Relaxed structures: amorphous Co62Y22P16

A learned potential made each cell by melting and quenching, and DFT then relaxed it at 0 K.

A cell of the glass, with its volume free (62 Co, 16 P and 22 Y atoms), relaxed in r2SCAN:
100
Lattice="11.3947 0 0 0 11.3947 0 0 0 11.3947" pbc="T T T"
P 7.176 3.041 0.134
Co 2.83 0.319 0.273
P 4.207 8.392 0.267
Y 1.405 9.318 0.713
Co 0.536 1.131 0.816
Y 10.009 4.026 0.852
Co 10.168 10.856 0.92
Co 8.274 1.269 1.037
Co 6.606 5.013 0.994
P 1.272 6.596 1.278
Co 5.638 7.19 1.331
P 1.374 3.081 1.383
Y 7.498 9.742 1.352
Y 5.05 1.818 1.505
Y 3.692 4.973 1.533
Co 3.193 7.676 2.092
Co 2.274 0.717 2.451
P 8.26 5.877 2.489
Y 4.405 10.106 2.644
Co 0.888 4.808 2.729
P 0.196 10.975 2.664
Y 10.217 8.161 2.78
Co 9.283 0.081 3.018
P 7.069 0.51 3.11
Y 7.715 3.231 3.125
Co 7.23 7.668 3.11
Co 1.6 9.434 3.336
Co 6.018 5.479 3.41
Co 1.299 7.08 3.358
Co 10.11 4.912 3.541
P 5.057 7.458 3.473
Y 11.138 2.141 3.64
Co 2.595 2.794 3.575
Co 4.606 3.721 3.959
Co 3.402 8.435 4.529
Co 10.61 10.605 4.735
Y 7.468 9.653 4.882
Y 2.893 5.627 4.959
Y 5.199 1.376 5.071
Co 11.318 6.112 5.141
Co 0.781 3.999 5.219
Co 0.898 8.261 5.245
Y 2.109 11.2 5.216
P 6.306 4.127 5.34
Y 8.459 6.288 5.441
Co 9.744 3.92 5.561
P 10.09 8.669 5.671
Y 8.577 1.356 5.84
Co 2.584 2.652 5.979
Y 5.429 6.96 6.288
Co 4.651 9.955 6.465
P 11.024 0.273 6.712
Co 4.505 3.796 6.719
Co 2.82 8.343 6.702
Co 11.252 2.611 6.815
Co 0.578 9.636 7.049
Co 1.151 6.783 7.076
Co 9.294 10.275 7.149
Co 6.613 11.114 7.052
Co 7.097 4.555 7.274
Co 11.039 5.007 7.407
Co 4.1 0.815 7.463
Co 1.978 4.299 7.495
Co 1.519 1.119 7.601
Co 6.899 8.954 7.879
Co 9.267 3.563 7.951
Co 2.777 10.248 7.966
Co 3.213 6.257 8.153
P 8.63 5.719 8.335
Co 9.884 1.311 8.416
Y 10.175 7.904 8.416
Y 6.487 2.226 8.501
Co 4.384 8.25 8.543
Co 5.121 4.926 8.631
Co 3.547 2.785 8.661
Co 6.71 6.783 8.717
Co 5.244 10.565 8.787
Co 1.762 8.218 8.968
P 0.92 5.871 9.276
P 2.675 0.695 9.434
Y 0.587 2.862 9.647
Y 0.235 10.724 9.555
Y 8.14 10.761 9.729
Co 7.392 4.54 9.833
Co 10.215 5.152 9.78
Co 3.094 4.707 9.921
Co 8.867 2.675 10.109
Co 4.687 1.07 10.153
Co 6.016 8.659 10.196
Co 3.302 9.796 10.165
Co 5.225 6.215 10.585
Co 5.14 3.697 10.671
Co 2.703 6.998 10.779
Co 11.352 7.088 10.946
P 10.086 1.179 10.991
Y 8.217 6.836 11.12
Co 2.924 2.631 11.219
P 9.995 8.936 11.236
Co 1.206 4.904 11.333
Co 5.178 10.541 11.298

A cell of the glass, with its volume free (62 Co, 16 P and 22 Y atoms), relaxed in r2SCAN:
100
Lattice="11.4933 0 0 0 11.4933 0 0 0 11.4933" pbc="T T T"
P 3.553 7.46 0.131
Y 10.64 2.974 0.201
Co 5.137 11.136 0.428
P 7.131 7.26 0.528
Co 3.143 5.266 0.758
Y 7.709 4.414 0.916
Co 9.373 6.944 1.029
P 9.01 0.917 1.229
Co 1.85 9.296 1.286
Co 4.243 9.113 1.42
P 4.887 4.218 1.541
Co 10.603 8.931 1.468
Y 7.539 9.959 1.637
Co 5.254 6.661 1.653
P 3.443 11.319 1.768
Co 0.745 4.624 1.921
Y 0.552 0.154 2.017
Y 6.019 1.558 2.188
P 10.002 4.681 2.656
Co 10.968 6.797 2.748
Y 2.567 6.736 2.825
Co 0.674 8.795 3.225
Co 0.253 2.792 3.329
Y 7.564 6.723 3.342
P 4.991 8.256 3.35
Co 5.111 10.595 3.362
Y 2.938 3.292 3.524
Co 5.978 4.269 3.488
Co 2.888 9.594 3.462
Y 9.155 1.542 3.839
Co 3 0.47 3.884
Co 8.253 4.111 4.116
Co 0.62 5.013 4.213
P 7.198 11.126 4.193
Co 4.787 6.385 4.514
Y 9.779 9.437 4.533
Co 9.909 5.913 4.63
Co 0.54 1.035 4.835
Co 0.65 7.298 4.989
Co 1.22 10.227 5.095
Co 10.417 3.557 5.231
Co 3.02 8.059 5.346
P 4.736 4.334 5.351
Co 2.459 5.537 5.523
Y 5.321 1.35 5.563
Co 3.531 10.425 5.626
Co 6.868 4.94 5.719
Co 1.103 3.127 5.93
Y 6.089 9.156 5.868
Co 2.531 1.088 6.097
Co 7.949 6.91 6.175
P 10.187 7.281 6.289
Co 8.245 11.279 6.256
Co 10.368 1.42 6.43
Co 0.052 5.454 6.509
Co 3.398 3.218 6.674
Co 9.179 4.898 6.686
Co 11.023 10.748 6.692
Y 8.065 2.525 7.209
Co 9.497 9.027 7.344
Y 4.514 6.374 7.352
Co 1.836 10.719 7.415
Co 5.616 3.95 7.487
Co 3.506 8.962 7.592
Co 10.959 3.477 7.7
Co 1.776 4.613 7.686
Co 4.239 11.138 7.733
Co 0.719 1.251 7.818
Y 0.953 7.878 7.826
Co 6.448 0.173 7.986
Co 7.327 5.397 8.065
Co 7.501 7.724 8.241
P 7.674 9.927 8.163
Co 9.705 6.516 8.36
Co 9.358 11.393 8.376
Co 2.92 1.42 8.542
Co 5.274 2.099 8.667
P 3.64 3.687 8.829
Co 11.445 10.432 8.988
Co 10.301 1.789 9.119
Co 0.032 5.224 9.226
Co 9.213 4.081 9.36
Co 3.289 7.601 9.435
Co 1.198 3.004 9.492
Co 6.978 3.609 9.556
Co 2.527 5.469 9.688
P 4.963 0.261 9.858
Y 5.723 8.923 10.002
Co 0.72 0.828 10.195
Co 7.824 6.327 10.165
Y 9.308 8.789 10.223
Y 2.702 10.229 10.262
Y 7.6 1.002 10.396
Y 5.234 5.444 10.47
P 9.872 5.835 10.594
Co 10.178 0.046 11.011
P 0.189 9.91 11.23
Y 3.379 2.262 11.334
P 1.445 4.347 11.327
Y 0.723 7.063 11.463

A cell of the glass, with its volume free (62 Co, 16 P and 22 Y atoms), relaxed in r2SCAN:
100
Lattice="11.4543 0 0 0 11.4543 0 0 0 11.4543" pbc="T T T"
Y 9.558 1.914 0.243
Co 4.514 8.278 0.17
Co 6.006 2.258 0.443
Co 9.547 6.523 0.418
Co 7.151 0.321 0.596
Co 2.998 10.14 0.603
Co 5.049 4.284 0.73
Co 9.101 10.308 0.84
P 10.444 4.553 0.861
Y 1.974 4.428 1.249
Co 4.318 0.723 1.418
P 4.501 6.323 1.362
Y 7.197 7.458 1.373
Co 10.508 8.453 1.523
Co 5.221 10.084 1.476
Y 2.046 7.706 1.736
P 10.656 11.397 1.918
Y 1.572 1.244 1.968
Co 7.382 3.202 2.173
Co 11.189 6.193 2.242
Co 8.629 5.258 2.316
Co 7.31 10.29 2.341
Co 4.412 2.939 2.487
Co 0.867 10.06 2.533
Co 8.687 0.77 2.638
Co 6.088 5.173 2.705
Co 6.277 1.161 2.812
Co 3.159 10.179 3.035
Co 3.675 5.255 3.23
Co 9.747 10.018 3.423
Y 10.53 3.724 3.59
Co 9.535 7.237 3.598
Y 4.867 7.962 3.748
P 11.355 8.453 3.657
P 1.416 5.604 3.772
P 7.829 8.854 3.842
Co 5.5 10.666 3.842
Co 2.161 3.531 4.045
P 5.81 3.133 4.219
Co 7.409 6.725 4.17
Y 3.599 1.107 4.343
Co 7.934 2.162 4.35
Co 7.745 4.476 4.451
Co 2.147 8.593 4.464
Co 7.736 11.084 4.646
Co 9.955 0.982 4.668
P 0.822 1.98 4.945
Co 5.387 5.457 5.031
Co 0.089 6.838 5.123
Y 0.683 10.7 5.238
Co 2.949 6.451 5.282
Co 6.08 1.231 5.544
Co 4.024 3.586 5.603
Co 6.57 9.026 5.649
Co 9.314 5.722 5.747
Co 9.182 3.303 6.022
Y 9.358 8.836 6.215
Co 6.818 6.775 6.363
Co 8.334 1.111 6.488
Y 1.134 4.515 6.578
Co 4.65 7.637 6.672
Y 4.24 10.418 6.725
Co 2.183 1.789 6.754
P 7.072 10.719 6.975
Co 4.543 1.836 7.121
Y 6.716 3.868 7.096
Co 4.244 5.479 7.145
P 10.79 6.597 7.342
Y 10.799 1.435 7.421
Y 1.726 8.093 7.434
P 1.725 11.397 7.814
Co 9.909 4.495 7.924
Co 8.523 6.456 7.918
Co 6.524 1.154 8.047
Co 6.587 8.754 8.049
Co 3.487 3.573 8.156
Co 11.431 10.116 8.195
Co 6.127 6.328 8.527
Co 8.743 2.635 8.777
Co 10.152 8.285 8.813
Co 4.178 8.405 8.909
Co 3.319 1.24 8.969
Y 8.682 10.771 9.258
Co 2.642 10.285 9.391
Co 5.224 2.911 9.559
Y 1.21 2.718 9.746
Co 8.056 7.409 9.938
P 7.231 1.677 10.094
Y 3.856 5.727 10.06
P 5.988 7.912 10.069
Y 5.259 11.044 10.078
Co 10.288 4.031 10.169
Y 0.161 6.447 10.168
P 2.506 8.335 10.456
Y 7.585 4.66 10.643
P 2.674 0.567 10.992
P 9.471 8.577 10.984
Y 0.338 10.276 10.963
Co 7.069 9.481 11.225
Co 3.683 2.541 11.283

A cell of the glass, with its volume free (62 Co, 16 P and 22 Y atoms), relaxed in r2SCAN:
100
Lattice="11.4738 0 0 0 11.4738 0 0 0 11.4738" pbc="T T T"
P 4.451 10.876 0.038
Co 6.684 10.56 0.229
Y 4.128 5.061 0.398
Co 1.518 6.351 0.351
Y 5.899 1.927 0.461
Co 10.573 5.944 0.551
Y 8.035 4.992 0.739
Co 8.692 0.624 0.899
Co 1.865 3.96 1.045
Y 2.609 1.226 1.115
Y 3.475 8.537 1.143
Y 0 10.618 1.07
Y 10.915 2.761 1.532
Co 8.888 9.6 1.59
Co 0.142 7.832 1.704
P 9.403 7.455 1.878
Co 8.239 2.668 2.236
Co 5.01 11.189 2.242
P 7.23 10.826 2.393
P 2.952 3.337 2.775
P 4.631 6.647 2.808
Co 6.519 1.403 3.135
Co 8.981 0.545 3.187
Y 1.904 5.873 3.196
Y 6.834 8.207 3.245
P 1.51 8.729 3.188
Y 5.845 4.227 3.356
Co 4.265 1.765 3.58
Co 11.328 0.557 3.709
Y 9.51 5.437 3.872
Co 3.785 8.46 3.944
Co 9.933 2.513 4.079
Y 10.357 9.272 4.067
Y 2.674 11.027 4.082
Co 7.772 2.625 4.645
Co 3.308 3.701 4.862
Y 0.969 2.426 5.324
Y 5.989 11.419 5.305
P 7.5 6.658 5.379
Co 5.478 2.989 5.751
Y 4.587 6.165 5.799
P 3.668 1.681 5.898
P 1.987 5.093 5.916
Co 11.366 5.593 5.897
Co 6.44 8.543 5.92
P 0.538 11.043 5.869
Y 9.437 0.564 6.045
Y 1.509 8.077 5.952
P 4.255 9.088 6.003
Co 7.238 4.595 6.083
Co 9.43 3.495 6.196
Co 9 8.162 6.277
Co 9.217 5.774 6.802
Co 7.404 2.451 7.001
P 7.853 9.799 7.157
Co 10.893 9.67 7.289
Co 3.318 3.828 7.395
Co 10.847 7.113 7.68
Co 5.5 9.96 7.735
Y 2.729 10.896 7.68
Co 4.975 1.557 7.778
Co 5.738 4.081 7.816
Co 7.22 0.387 7.888
Co 2.109 6.168 7.934
Co 3.875 8.043 8.004
Co 0.098 0.861 8.05
Y 11.465 4.034 8.124
Y 6.937 7.032 8.131
Co 2.216 2.145 8.511
Co 8.282 4.265 8.524
Co 9.215 2.076 8.618
Co 1.22 8.369 8.705
Co 9.455 11.123 8.655
Co 4.241 5.57 8.777
Co 9.409 8.646 8.878
Co 6.717 2.496 9.283
Co 7.339 9.892 9.363
Co 9.411 6.247 9.505
Co 5.593 0.094 9.571
Co 4.331 3.048 9.562
Co 11.417 10.118 9.627
Co 2.293 4.507 9.741
Co 0.341 6.401 9.716
Co 4.878 9.255 9.914
P 1.226 0.399 9.976
Co 3.481 0.856 10.014
Co 6.385 4.938 9.964
Co 2.827 7.218 10.049
Co 7.87 0.585 10.164
P 5.06 7.048 10.243
Co 10.402 1.04 10.449
Co 9.932 4.08 10.37
Co 0.924 2.47 10.495
Co 2.465 10.094 10.51
Co 9.221 10.27 10.824
P 0.472 4.559 11.012
Co 10.304 8.134 11.038
P 1.087 8.433 11.042
Co 8.467 2.601 11.052
Y 7.454 7.977 11.247
